Relaxed structures from a DFT study of an adlayer of dmap on Ni-terminated δ-Ni2Si(100) (axes b < a < c)

They can include metastable forms and reference structures, such as a clean host or a free molecule. Learned potentials proposed many of the starting structures, and made any amorphous part.

A slab (30 C, 72 H, 6 N, 72 Ni, 6 O and 36 Si atoms), relaxed in rev-vdW-DF2 with the first 48 atoms held:
222
Lattice="13.1821 0 0 -5.6624 11.904 0 0 0 27.5" pbc="T T F"
Ni -0.02 1.707 6
Ni 10.021 3.691 6
Ni 6.881 5.675 6
Ni 3.74 7.659 6
Ni 0.599 9.643 6
Ni -2.542 11.627 6
Ni 4.464 1.849 6.646
Ni 1.323 3.833 6.646
Ni -1.818 5.817 6.646
Ni 8.223 7.801 6.646
Ni 5.083 9.785 6.646
Ni 1.942 11.769 6.646
Si 8.826 1.8 6.872
Si 5.686 3.784 6.872
Si 2.545 5.768 6.872
Si -0.596 7.752 6.872
Si -3.737 9.736 6.872
Si 6.305 11.72 6.872
Si 2.235 1.8 7.232
Si -0.905 3.784 7.232
Si 9.136 5.768 7.232
Si 5.995 7.752 7.232
Si 2.854 9.736 7.232
Si -0.286 11.72 7.232
Ni 11.055 1.849 7.459
Ni 7.914 3.833 7.459
Ni 4.773 5.817 7.459
Ni 1.632 7.801 7.459
Ni -1.508 9.785 7.459
Ni -4.649 11.769 7.459
Ni 6.571 1.707 8.104
Ni 3.43 3.691 8.104
Ni 0.289 5.675 8.104
Ni -2.851 7.659 8.104
Ni 7.19 9.643 8.104
Ni 4.049 11.627 8.104
Ni 3.47 0.277 8.508
Ni 0.33 2.261 8.508
Ni 10.371 4.245 8.508
Ni 7.23 6.229 8.508
Ni 4.09 8.213 8.508
Ni 0.949 10.197 8.508
Ni 12.169 0.135 9.154
Ni 9.028 2.119 9.154
Ni 5.887 4.103 9.154
Ni 2.747 6.087 9.154
Ni -0.394 8.071 9.154
Ni -3.535 10.055 9.154
Si 7.796 0.178 9.333
Si 1.515 4.146 9.333
Si 8.415 8.114 9.333
Si 4.666 2.161 9.368
Si -1.616 6.129 9.368
Si 5.285 10.097 9.368
Si 1.207 0.154 9.755
Si 11.231 2.135 9.776
Si 8.107 4.122 9.755
Si 4.95 6.103 9.777
Si 1.826 8.09 9.755
Si -1.332 10.071 9.776
Ni 5.551 0.095 9.944
Ni 2.429 2.107 9.912
Ni -0.73 4.063 9.944
Ni 9.33 6.075 9.912
Ni 6.17 8.031 9.945
Ni 3.048 10.043 9.912
Ni 10.036 0.246 10.551
Ni 6.864 2.174 10.584
Ni 3.754 4.214 10.551
Ni 0.583 6.142 10.584
Ni -2.528 8.182 10.551
Ni 7.483 10.11 10.584
Ni 0.052 1.811 10.989
Ni 10.085 3.754 11.029
Ni 6.953 5.779 10.989
Ni 3.804 7.722 11.029
Ni 0.672 9.747 10.989
Ni -2.478 11.69 11.029
Ni 4.401 1.784 11.627
Ni 1.31 3.859 11.596
Ni -1.881 5.751 11.627
Ni 8.211 7.827 11.596
Ni 5.02 9.72 11.627
Ni 1.93 11.796 11.596
Si 5.661 3.69 12.078
Ni 7.909 3.834 12.082
Si -0.62 7.658 12.077
Ni 1.628 7.802 12.083
Si 6.281 11.626 12.078
Ni -4.653 11.77 12.082
Si 8.792 1.762 12.208
Ni 11.063 1.796 12.188
Si 2.51 5.73 12.209
Ni 4.782 5.764 12.188
Si -3.772 9.698 12.209
Ni -1.5 9.731 12.188
Si -0.809 3.888 12.338
Si 6.092 7.857 12.338
Si -0.189 11.825 12.338
Si 2.121 1.843 12.352
Si 9.022 5.81 12.351
Si 2.74 9.779 12.352
Ni 3.459 3.708 12.843
Ni -2.823 7.676 12.842
Ni 4.078 11.645 12.842
Ni 6.625 1.837 13.12
Ni 0.343 5.805 13.119
Ni 7.245 9.773 13.121
O -1.273 2.921 13.688
O 5.628 6.89 13.687
O -0.654 10.858 13.687
N 1.935 1.888 14.493
N 8.836 5.857 14.491
N 2.554 9.826 14.493
H 4.089 1.963 14.574
H 3.22 3.623 14.591
H -2.193 5.934 14.569
H -3.063 7.594 14.589
H 4.707 9.9 14.574
H 3.838 11.56 14.591
H 2.833 0.007 14.742
H 1.072 3.78 14.665
H 7.955 3.95 14.662
H 9.736 3.977 14.742
H 7.973 7.749 14.665
H 1.671 7.919 14.661
H 3.452 7.945 14.743
H 1.691 11.718 14.663
H -4.611 11.885 14.661
H 12.161 0.443 14.828
H 5.878 4.414 14.829
H -0.404 8.382 14.829
C 3.209 2.531 14.904
C -3.072 6.501 14.901
C 3.828 10.468 14.905
O 6.214 1.643 14.977
C -0.653 2.595 14.951
C 0.865 2.774 15.047
O -0.069 5.61 14.975
C 6.248 6.565 14.951
C 7.766 6.742 15.047
O 6.835 9.579 14.977
C -0.034 10.534 14.95
C 1.484 10.712 15.046
C 1.917 0.529 15.055
C 8.82 4.499 15.055
C 2.536 8.467 15.056
H 8.785 1.896 15.286
H 2.503 5.866 15.286
H -3.777 9.832 15.288
C 11.946 1.305 15.477
C 5.664 5.275 15.478
C -0.618 9.244 15.478
H 10.855 1.401 15.562
H -0.984 3.42 15.609
H 4.573 5.371 15.563
H 5.918 7.391 15.608
H -1.708 9.341 15.564
H -0.364 11.36 15.607
H 3.272 2.582 16.006
H -3.007 6.552 16.003
H 3.891 10.521 16.006
H 1.059 2.792 16.139
H 7.96 6.759 16.139
H 1.678 10.73 16.138
H 1.88 0.582 16.159
C 6.813 2.021 16.187
H 8.783 4.553 16.158
C 0.53 5.989 16.185
H 2.497 8.521 16.159
C 7.434 9.955 16.189
C 8.322 1.724 16.269
C 2.04 5.691 16.268
C -4.239 9.657 16.27
H 6.69 3.111 16.353
H 0.408 7.079 16.35
H 7.311 11.044 16.357
H 12.356 1.116 16.482
H 6.075 5.086 16.482
H -0.206 9.055 16.482
H 8.516 0.681 16.557
H 2.233 4.647 16.553
H -4.045 8.614 16.556
H 8.818 2.365 17.016
H 2.534 6.331 17.016
H -3.743 10.297 17.018
H 6.266 0.223 17.241
H -0.019 4.191 17.239
H 6.888 8.154 17.239
C 6.165 1.308 17.398
C -0.118 5.276 17.396
C 6.786 9.238 17.398
N 4.756 1.588 17.656
H 4.98 3.68 17.688
N -1.527 5.558 17.655
H -1.303 7.65 17.681
N 5.377 9.516 17.657
H 5.597 11.609 17.686
H 11.12 3.539 17.897
H 4.844 7.497 17.895
H -1.442 11.473 17.892
H 6.779 1.55 18.302
C 4.57 2.874 18.309
H 0.496 5.518 18.3
C -1.712 6.845 18.305
H 7.4 9.479 18.303
C 5.19 10.802 18.309
C 4.135 0.525 18.43
C 11.035 4.497 18.432
C 4.758 8.454 18.432
H 3.496 3.07 18.456
H -2.785 7.043 18.453
H 4.117 10.997 18.459
H 3.065 0.745 18.573
H 9.965 4.717 18.576
H 3.688 8.672 18.577
H 5.067 2.916 19.307
H -1.213 6.891 19.302
H 5.69 10.846 19.306
H 4.593 0.398 19.439
H -1.689 4.374 19.442
H 5.218 8.328 19.441

A slab (30 C, 72 H, 6 N, 72 Ni, 6 O and 36 Si atoms), relaxed in rev-vdW-DF2 with the first 48 atoms held:
222
Lattice="13.1821 0 0 -5.6624 11.904 0 0 0 27.5" pbc="T T F"
Ni -0.02 1.707 6
Ni 10.021 3.691 6
Ni 6.881 5.675 6
Ni 3.74 7.659 6
Ni 0.599 9.643 6
Ni -2.542 11.627 6
Ni 4.464 1.849 6.646
Ni 1.323 3.833 6.646
Ni -1.818 5.817 6.646
Ni 8.223 7.801 6.646
Ni 5.083 9.785 6.646
Ni 1.942 11.769 6.646
Si 8.826 1.8 6.872
Si 5.686 3.784 6.872
Si 2.545 5.768 6.872
Si -0.596 7.752 6.872
Si -3.737 9.736 6.872
Si 6.305 11.72 6.872
Si 2.235 1.8 7.232
Si -0.905 3.784 7.232
Si 9.136 5.768 7.232
Si 5.995 7.752 7.232
Si 2.854 9.736 7.232
Si -0.286 11.72 7.232
Ni 11.055 1.849 7.459
Ni 7.914 3.833 7.459
Ni 4.773 5.817 7.459
Ni 1.632 7.801 7.459
Ni -1.508 9.785 7.459
Ni -4.649 11.769 7.459
Ni 6.571 1.707 8.104
Ni 3.43 3.691 8.104
Ni 0.289 5.675 8.104
Ni -2.851 7.659 8.104
Ni 7.19 9.643 8.104
Ni 4.049 11.627 8.104
Ni 3.47 0.277 8.508
Ni 0.33 2.261 8.508
Ni 10.371 4.245 8.508
Ni 7.23 6.229 8.508
Ni 4.09 8.213 8.508
Ni 0.949 10.197 8.508
Ni 12.169 0.135 9.154
Ni 9.028 2.119 9.154
Ni 5.887 4.103 9.154
Ni 2.747 6.087 9.154
Ni -0.394 8.071 9.154
Ni -3.535 10.055 9.154
Si 7.803 0.18 9.323
Si 1.527 4.133 9.35
Si -1.616 6.138 9.339
Si 8.426 8.129 9.342
Si 5.283 10.093 9.305
Si 4.639 2.175 9.37
Si 8.091 4.135 9.746
Si 1.218 0.139 9.77
Si 11.236 2.147 9.77
Si 4.963 6.092 9.779
Si 1.827 8.076 9.776
Si -1.329 10.077 9.763
Ni 5.554 0.11 9.853
Ni -0.723 4.078 9.918
Ni 9.341 6.099 9.9
Ni 6.177 8.039 9.916
Ni 3.042 10.029 9.894
Ni 2.4 2.081 9.972
Ni 7.473 10.133 10.539
Ni 10.02 0.226 10.557
Ni 6.818 2.145 10.608
Ni 3.75 4.206 10.566
Ni 0.609 6.147 10.598
Ni -2.488 8.258 10.589
Ni 10.039 3.814 11.033
Ni 7.013 5.846 10.987
Ni 3.837 7.732 11.015
Ni 0.615 9.704 10.997
Ni 0.047 1.76 11.067
Ni -2.453 11.579 11.086
Ni 5.089 9.808 11.547
Ni 4.315 1.785 11.623
Ni 1.306 3.818 11.603
Ni -1.879 5.798 11.582
Ni 8.318 7.944 11.604
Ni 1.941 11.719 11.57
Ni 7.849 3.8 12.043
Si -0.586 7.694 12.002
Si 6.285 11.759 12.019
Si 8.754 1.71 12.067
Ni 11.03 1.92 12.15
Si 5.597 3.606 12.111
Si 2.515 5.733 12.143
Ni -4.605 11.705 12.104
Si -0.263 11.772 12.119
Si -0.869 3.837 12.244
Ni 4.815 5.732 12.168
Ni 1.675 7.821 12.161
Si 2.934 9.747 12.234
Si 8.998 5.838 12.322
Si 6.153 7.922 12.255
Ni -1.383 9.786 12.54
Si 2.114 1.802 12.581
Si -3.707 9.691 12.672
Ni 3.421 3.723 12.899
Ni -2.731 7.592 12.905
Ni 7.137 9.853 13.001
Ni 4.113 11.679 12.98
Ni 0.302 5.725 13.093
Ni 6.506 1.647 13.166
O 5.687 6.935 13.561
O 1.811 1.488 14.247
H 8.56 3.548 14.167
H 1.038 10.667 14.232
O -3.566 8.823 14.26
H 0.857 8.89 14.29
H 6.931 4.232 14.41
H 2.725 4.277 14.397
N 8.536 5.613 14.465
H 4.949 0.17 14.644
N -0.927 9.971 14.597
H -2.399 11.51 14.627
H 10.644 2.115 14.702
C 7.973 4.292 14.723
H 10.435 4.724 14.711
H 8.106 7.648 14.74
C 0.534 9.84 14.743
H -2.711 6.476 14.823
O 7.04 9.689 14.837
H 12.129 0.161 14.891
H 3.885 2.875 14.902
O -0.153 5.964 14.889
C 6.172 6.782 14.91
N 10.016 0.105 14.978
H 8.867 1.86 14.986
C -1.4 11.309 15.027
O 6.695 1.639 15.107
H 0.837 3.077 15.128
C 2.964 3.441 15.133
H 5.293 4.794 15.123
C 9.877 5.592 15.089
C 7.7 6.688 15.075
H -1.127 7.959 15.12
H 5.006 9.579 15.119
C 9.88 1.553 15.261
C 1.771 2.496 15.264
H 5.995 7.756 15.382
H 4.224 6.144 15.505
H 1.907 7.164 15.538
C -1.495 8.938 15.478
H 3.252 10.269 15.52
C 5.679 11.597 15.5
H 2.334 11.814 15.451
C 5.259 5.787 15.585
C -3.005 8.927 15.572
C 5.903 10.078 15.552
C 3.278 11.342 15.739
H 8.052 4.062 15.793
H 0.82 9.827 15.808
H -3.928 10.909 15.87
H 3.156 4.03 16.043
H -3.237 7.966 16.069
H -1.425 11.37 16.125
H 4.945 1.736 16.228
H 0.956 4.795 16.216
H 9.769 5.52 16.186
C 0.413 5.761 16.158
H 7.852 6.628 16.175
H 10.013 1.729 16.348
C 6.044 1.653 16.369
H -0.731 2.74 16.419
C -3.677 9.998 16.425
H 11.426 0.109 16.52
C 1.434 6.868 16.491
H -1.094 9.09 16.503
H 3.726 8.026 16.618
H 2.607 1.107 16.669
C 1.818 1.877 16.666
H 6.236 3.798 16.691
H 5.501 5.704 16.654
H 0.606 11.393 16.709
H 8.569 9.601 16.821
H 3.44 11.492 16.825
H -1.43 4.909 16.926
H 0.885 7.761 16.877
C 6.036 9.669 17.032
H -1.302 6.677 17.117
N 0.592 1.284 17.194
H 7.626 2.803 17.21
C 6.524 2.864 17.199
C -0.743 5.73 17.169
H 6.299 8.608 17.151
C 6.315 0.426 17.261
H -3.016 10.245 17.27
C -0.431 2.301 17.379
H 2.149 2.686 17.362
N 2.517 6.506 17.413
H 6.813 10.275 17.515
C 3.377 7.662 17.596
H 5.09 9.853 17.565
H 7.303 0.504 17.736
H 11.861 1.853 17.845
H -0.076 3.122 18.045
H 5.575 0.386 18.076
H 2.852 8.506 18.103
H 4.273 3.971 18.239
H -0.404 5.596 18.204
H 4.255 7.391 18.202
H 4.137 2.187 18.294
H -4.004 11.813 18.383
C 0.879 0.674 18.486
N 6.095 2.892 18.6
H 1.572 5.04 18.604
C 4.657 3.048 18.734
C 2.085 6.005 18.708
H -0.028 0.199 18.887
H 6.578 4.965 18.913
H 1.23 1.427 19.233
H 7.883 3.782 19.25
H 1.409 6.713 19.243
C 6.796 3.945 19.315
H 2.972 5.844 19.339
H 4.387 3.096 19.801
H 6.507 3.933 20.376

A slab (30 C, 72 H, 6 N, 72 Ni, 6 O and 36 Si atoms), relaxed in rev-vdW-DF2 with the first 48 atoms held:
222
Lattice="13.1821 0 0 -5.6624 11.904 0 0 0 27.5" pbc="T T F"
Ni -0.02 1.707 6
Ni 10.021 3.691 6
Ni 6.881 5.675 6
Ni 3.74 7.659 6
Ni 0.599 9.643 6
Ni -2.542 11.627 6
Ni 4.464 1.849 6.646
Ni 1.323 3.833 6.646
Ni -1.818 5.817 6.646
Ni 8.223 7.801 6.646
Ni 5.083 9.785 6.646
Ni 1.942 11.769 6.646
Si 8.826 1.8 6.872
Si 5.686 3.784 6.872
Si 2.545 5.768 6.872
Si -0.596 7.752 6.872
Si -3.737 9.736 6.872
Si 6.305 11.72 6.872
Si 2.235 1.8 7.232
Si -0.905 3.784 7.232
Si 9.136 5.768 7.232
Si 5.995 7.752 7.232
Si 2.854 9.736 7.232
Si -0.286 11.72 7.232
Ni 11.055 1.849 7.459
Ni 7.914 3.833 7.459
Ni 4.773 5.817 7.459
Ni 1.632 7.801 7.459
Ni -1.508 9.785 7.459
Ni -4.649 11.769 7.459
Ni 6.571 1.707 8.104
Ni 3.43 3.691 8.104
Ni 0.289 5.675 8.104
Ni -2.851 7.659 8.104
Ni 7.19 9.643 8.104
Ni 4.049 11.627 8.104
Ni 3.47 0.277 8.508
Ni 0.33 2.261 8.508
Ni 10.371 4.245 8.508
Ni 7.23 6.229 8.508
Ni 4.09 8.213 8.508
Ni 0.949 10.197 8.508
Ni 12.169 0.135 9.154
Ni 9.028 2.119 9.154
Ni 5.887 4.103 9.154
Ni 2.747 6.087 9.154
Ni -0.394 8.071 9.154
Ni -3.535 10.055 9.154
Si 7.796 0.179 9.333
Si 1.515 4.145 9.331
Si 8.415 8.114 9.335
Si 4.665 2.161 9.37
Si -1.617 6.128 9.368
Si 5.286 10.097 9.371
Si 1.206 0.153 9.757
Si 11.231 2.133 9.777
Si 8.106 4.121 9.758
Si 4.951 6.102 9.776
Si 1.827 8.092 9.752
Si -1.333 10.073 9.775
Ni 5.551 0.096 9.946
Ni 2.427 2.106 9.915
Ni -0.731 4.061 9.941
Ni 9.329 6.073 9.914
Ni 6.171 8.031 9.947
Ni 3.049 10.044 9.913
Ni -2.529 8.183 10.549
Ni 10.036 0.245 10.553
Ni 6.866 2.178 10.587
Ni 3.755 4.213 10.553
Ni 0.584 6.141 10.57
Ni 7.484 10.111 10.587
Ni 0.048 1.809 10.991
Ni 10.084 3.749 11.029
Ni 6.954 5.779 10.989
Ni 3.805 7.721 11.028
Ni 0.67 9.749 10.986
Ni -2.48 11.693 11.027
Ni 4.397 1.787 11.63
Ni 1.308 3.855 11.593
Ni -1.879 5.744 11.625
Ni 8.211 7.827 11.599
Ni 5.019 9.717 11.63
Ni 1.93 11.796 11.595
Si 5.662 3.689 12.084
Ni 7.911 3.837 12.091
Si -0.623 7.66 12.063
Ni 1.626 7.802 12.072
Si 6.279 11.624 12.08
Ni -4.654 11.771 12.087
Si 8.79 1.762 12.213
Ni 11.06 1.792 12.193
Si 2.514 5.731 12.195
Ni 4.785 5.763 12.189
Si -3.775 9.698 12.214
Ni -1.503 9.734 12.183
Si -0.813 3.87 12.338
Si 6.093 7.856 12.343
Si -0.187 11.833 12.336
Si 2.12 1.844 12.36
Si 9.028 5.811 12.353
Si 2.736 9.776 12.351
Ni 3.455 3.712 12.846
Ni -2.822 7.673 12.839
Ni 4.072 11.64 12.845
Ni 6.626 1.837 13.125
Ni 0.345 5.802 13.076
Ni 7.242 9.773 13.129
O -1.279 2.92 13.701
O 5.633 6.885 13.691
O -0.656 10.862 13.676
N 1.934 1.899 14.511
N 8.837 5.868 14.529
N 2.54 9.802 14.493
H 4.087 2.006 14.6
H 3.188 3.655 14.59
H -2.192 5.951 14.618
H -3.065 7.602 14.593
H 1.663 7.89 14.639
H 4.693 9.881 14.575
H 3.82 11.537 14.595
H 1.045 3.779 14.697
H 7.954 3.962 14.69
H 7.963 7.755 14.693
H 3.443 7.919 14.724
H 1.684 11.694 14.688
H -4.584 11.885 14.684
H 2.859 0.029 14.751
H 12.181 0.415 14.802
H 9.734 3.985 14.762
H 5.867 4.412 14.841
H -0.46 8.394 14.807
C 3.197 2.566 14.918
O -0.077 5.569 14.905
C -3.076 6.52 14.939
C 3.813 10.445 14.908
C -0.053 10.528 14.947
O 6.214 1.632 14.979
C -0.662 2.57 14.959
C 6.241 6.564 14.961
C 2.526 8.437 15.042
O 6.826 9.577 14.985
C 1.94 0.54 15.072
C 0.852 2.766 15.069
C 8.821 4.509 15.084
C 7.759 6.747 15.073
C 1.468 10.683 15.054
H 8.784 1.902 15.284
H -3.794 9.832 15.314
H 10.852 1.347 15.526
C 11.945 1.265 15.457
C 5.651 5.276 15.487
H 2.489 5.806 15.481
C -0.678 9.253 15.457
H -1.768 9.373 15.497
H -1.002 3.37 15.642
H 4.559 5.375 15.564
H 5.905 7.391 15.613
H -0.373 11.361 15.6
H 3.252 2.638 16.018
H -3.028 6.634 16.04
H 3.877 10.494 16.01
C 0.433 6.046 16.128
H 0.396 7.148 16.149
H 2.487 8.478 16.147
H 1.655 10.684 16.147
H 1.91 0.59 16.176
C 6.814 2.006 16.19
H 1.032 2.779 16.164
H 8.782 4.551 16.189
H 7.939 6.769 16.167
C 7.415 9.954 16.203
C 8.324 1.715 16.265
C -4.258 9.663 16.296
H 6.685 3.095 16.362
C 1.892 5.649 16.393
H 7.287 11.042 16.368
H 8.521 0.668 16.538
H 12.342 1.072 16.465
H 6.054 5.086 16.494
H -0.328 9.043 16.478
H -4.055 8.625 16.596
H 1.988 4.597 16.693
H -1.295 4.964 16.833
H 8.819 2.347 17.02
H -3.769 10.315 17.038
H 6.286 0.198 17.237
H 2.322 6.26 17.205
H 6.853 8.155 17.25
C -0.501 5.579 17.283
C 6.173 1.281 17.398
C 6.757 9.239 17.408
N 4.76 1.543 17.655
H 4.958 3.638 17.683
N 5.349 9.527 17.662
H 5.594 11.616 17.723
H 4.791 7.51 17.868
H -1.41 11.42 17.896
H 0.055 4.923 18.001
N -1.15 6.677 18
H 10.211 5.649 18.223
H 0.61 7.826 18.164
H 6.783 1.527 18.304
C 4.558 2.827 18.306
H 7.369 9.475 18.316
C 5.166 10.806 18.328
C 4.154 0.473 18.432
C 4.711 8.461 18.417
H 3.482 3.011 18.453
H 4.093 11.013 18.462
H 3.081 0.677 18.576
H 3.641 8.689 18.555
C -2.234 6.187 18.839
C -0.2 7.436 18.798
H 5.054 2.877 19.304
H -2.74 7.033 19.328
H -0.706 8.29 19.273
H 5.65 10.831 19.333
H 4.615 0.355 19.441
H 5.159 8.317 19.428
H -1.88 5.489 19.634
H 0.267 6.815 19.6

A slab (72 Ni and 36 Si atoms), relaxed in rev-vdW-DF2 with the first 48 atoms held:
108
Lattice="13.1821 0 0 -5.6624 11.904 0 0 0 27.5" pbc="T T F"
Ni -0.02 1.707 6
Ni 10.021 3.691 6
Ni 6.881 5.675 6
Ni 3.74 7.659 6
Ni 0.599 9.643 6
Ni -2.542 11.627 6
Ni 4.464 1.849 6.646
Ni 1.323 3.833 6.646
Ni -1.818 5.817 6.646
Ni 8.223 7.801 6.646
Ni 5.083 9.785 6.646
Ni 1.942 11.769 6.646
Si 8.826 1.8 6.872
Si 5.686 3.784 6.872
Si 2.545 5.768 6.872
Si -0.596 7.752 6.872
Si -3.737 9.736 6.872
Si 6.305 11.72 6.872
Si 2.235 1.8 7.232
Si -0.905 3.784 7.232
Si 9.136 5.768 7.232
Si 5.995 7.752 7.232
Si 2.854 9.736 7.232
Si -0.286 11.72 7.232
Ni 11.055 1.849 7.459
Ni 7.914 3.833 7.459
Ni 4.773 5.817 7.459
Ni 1.632 7.801 7.459
Ni -1.508 9.785 7.459
Ni -4.649 11.769 7.459
Ni 6.571 1.707 8.104
Ni 3.43 3.691 8.104
Ni 0.289 5.675 8.104
Ni -2.851 7.659 8.104
Ni 7.19 9.643 8.104
Ni 4.049 11.627 8.104
Ni 3.47 0.277 8.508
Ni 0.33 2.261 8.508
Ni 10.371 4.245 8.508
Ni 7.23 6.229 8.508
Ni 4.09 8.213 8.508
Ni 0.949 10.197 8.508
Ni 12.169 0.135 9.154
Ni 9.028 2.119 9.154
Ni 5.887 4.103 9.154
Ni 2.747 6.087 9.154
Ni -0.394 8.071 9.154
Ni -3.535 10.055 9.154
Si 7.808 0.187 9.354
Si 4.667 2.17 9.353
Si 1.526 4.154 9.353
Si -1.615 6.138 9.353
Si 8.427 8.123 9.353
Si 5.286 10.107 9.353
Si 1.19 0.144 9.788
Si 11.231 2.128 9.788
Si 8.09 4.112 9.788
Si 4.949 6.096 9.788
Si 1.809 8.08 9.788
Si -1.332 10.064 9.788
Ni 5.559 0.105 9.922
Ni 2.418 2.089 9.922
Ni -0.723 4.073 9.922
Ni 9.319 6.057 9.922
Ni 6.178 8.041 9.922
Ni 3.037 10.025 9.922
Ni 10.035 0.235 10.538
Ni 6.894 2.219 10.538
Ni 3.753 4.203 10.538
Ni 0.613 6.187 10.538
Ni -2.528 8.171 10.538
Ni 7.513 10.155 10.538
Ni 0.01 1.755 11.042
Ni 10.051 3.738 11.042
Ni 6.91 5.722 11.042
Ni 3.77 7.707 11.041
Ni 0.629 9.69 11.041
Ni -2.512 11.674 11.041
Ni 4.445 1.82 11.582
Ni 1.304 3.804 11.582
Ni -1.836 5.788 11.582
Ni 8.205 7.772 11.582
Ni 5.064 9.756 11.582
Ni 1.923 11.74 11.582
Ni 11.031 1.811 12.204
Ni 7.89 3.795 12.203
Ni 4.749 5.78 12.203
Ni 1.609 7.764 12.203
Ni -1.532 9.747 12.203
Ni -4.673 11.732 12.203
Si 8.772 1.713 12.301
Si 2.221 1.777 12.251
Si 5.631 3.697 12.3
Si -0.92 3.761 12.251
Si 2.49 5.681 12.301
Si 9.122 5.745 12.251
Si -0.65 7.665 12.3
Si 5.981 7.729 12.251
Si -3.791 9.649 12.3
Si 2.84 9.713 12.251
Si 6.25 11.633 12.302
Si -0.301 11.697 12.251
Ni 6.539 1.657 12.905
Ni 3.398 3.641 12.905
Ni 0.258 5.625 12.905
Ni -2.883 7.609 12.905
Ni 7.159 9.593 12.905
Ni 4.017 11.577 12.905
